Relaxed point defects in Y4AsGaO10 (Cc)

Each is one defect in a periodic cell, named by the atoms that it adds and removes. Nearby atoms may have rearranged, and its site needn't be the most stable one. Unless it was free, the lattice is the bulk crystal's, which may come from another functional.

One O vacancy (As6Ga6O59Y24), relaxed in r2SCAN:
95
Lattice="-5.5341 0 8.8931 -13.0052 10.2994 8.8878 -13.0052 -10.2994 8.8878" pbc="T T T"
O -3.437 0.161 3.237
O -6.128 0.398 4.959
Y -5.79 2.544 5.867
O -5.644 -2.042 6.035
O -8.276 -1.005 6.013
O -8.277 5.814 6.018
As -6.644 -0.67 6.146
Ga -9.208 2.832 7.047
Ga -9.207 -4.063 7.156
O -10.447 -5.442 7.267
O -10.413 1.4 7.256
O -7.468 2.342 7.288
Y -10.186 6.047 7.439
Y -10.159 -0.873 7.453
O -6.188 -0.094 7.656
O -9.657 4.072 8.323
O -9.675 -2.821 8.418
Y -12.27 -5.17 8.626
Y -12.303 1.696 8.588
Y -12.343 8.552 8.594
O -8.926 -0.46 9.442
O -13.884 -6.201 9.794
O -13.865 0.673 9.81
O -13.899 7.535 9.833
O -12.585 -3.418 10.01
O -12.581 3.436 10.004
Y -8.63 -2.639 10.337
O -11.028 1.029 10.436
O -8.388 2.018 10.402
O -11.03 -5.807 10.451
As -9.402 0.665 10.592
Ga -11.973 -2.798 11.635
Ga -11.959 4.074 11.624
Y -12.921 -5.987 11.845
O -10.232 -2.296 11.81
O -13.183 -1.378 11.775
O -13.147 5.508 11.799
Y -12.926 0.872 11.869
O -16.447 -3.303 12.11
O -15.004 -6.191 12.405
O -15.006 0.68 12.425
O -14.99 7.568 12.473
O -12.419 -4.059 12.886
O -12.383 2.79 12.859
Y -15.066 -1.703 13.03
Y -15.063 5.273 13.005
Y -15.067 -8.531 13.053
Y -16.485 -5.238 13.653
Y -16.51 1.511 13.728
Y -16.514 8.532 13.677
O -19.121 3.832 13.829
O -19.197 -3.011 13.855
O -15.37 3.387 14.248
O -16.599 -7.525 14.293
O -16.64 -0.705 14.28
O -16.645 6.205 14.27
O -15.285 -3.44 14.405
O -18.635 -5.478 14.826
Y -18.855 -0.915 14.789
Y -18.846 5.972 14.784
O -18.647 1.371 14.914
O -21.26 2.44 14.914
As -19.647 -4.133 15.022
As -19.623 2.76 15.021
Ga -22.21 -0.617 16.052
O -23.453 -2.008 16.206
O -20.477 -1.139 16.257
O -20.479 5.735 16.254
Y -23.127 2.647 16.39
O -19.161 -3.563 16.525
O -19.135 3.346 16.517
O -17.754 -7.53 16.886
O -17.763 -0.671 16.895
O -17.789 6.196 16.908
O -22.634 0.663 17.285
Y -19.264 -8.485 18.094
Y -19.27 -1.631 18.128
Y -19.314 5.216 18.147
O -21.926 -3.851 18.304
O -21.931 3.052 18.429
O -25.537 0.024 18.873
Y -21.611 -6.011 19.157
Y -21.594 0.905 19.18
O -24.044 -2.405 19.328
O -21.404 -1.396 19.343
As -22.418 -2.756 19.48
O -21.368 5.414 19.526
As -22.442 3.996 19.804
Ga -24.947 0.679 20.497
O -23.212 -5.763 20.648
O -23.21 1.239 20.695
O -26.187 2.06 20.651
Y -25.928 -2.53 20.758
O -25.338 -0.61 21.738
O -28.27 -0.026 23.285
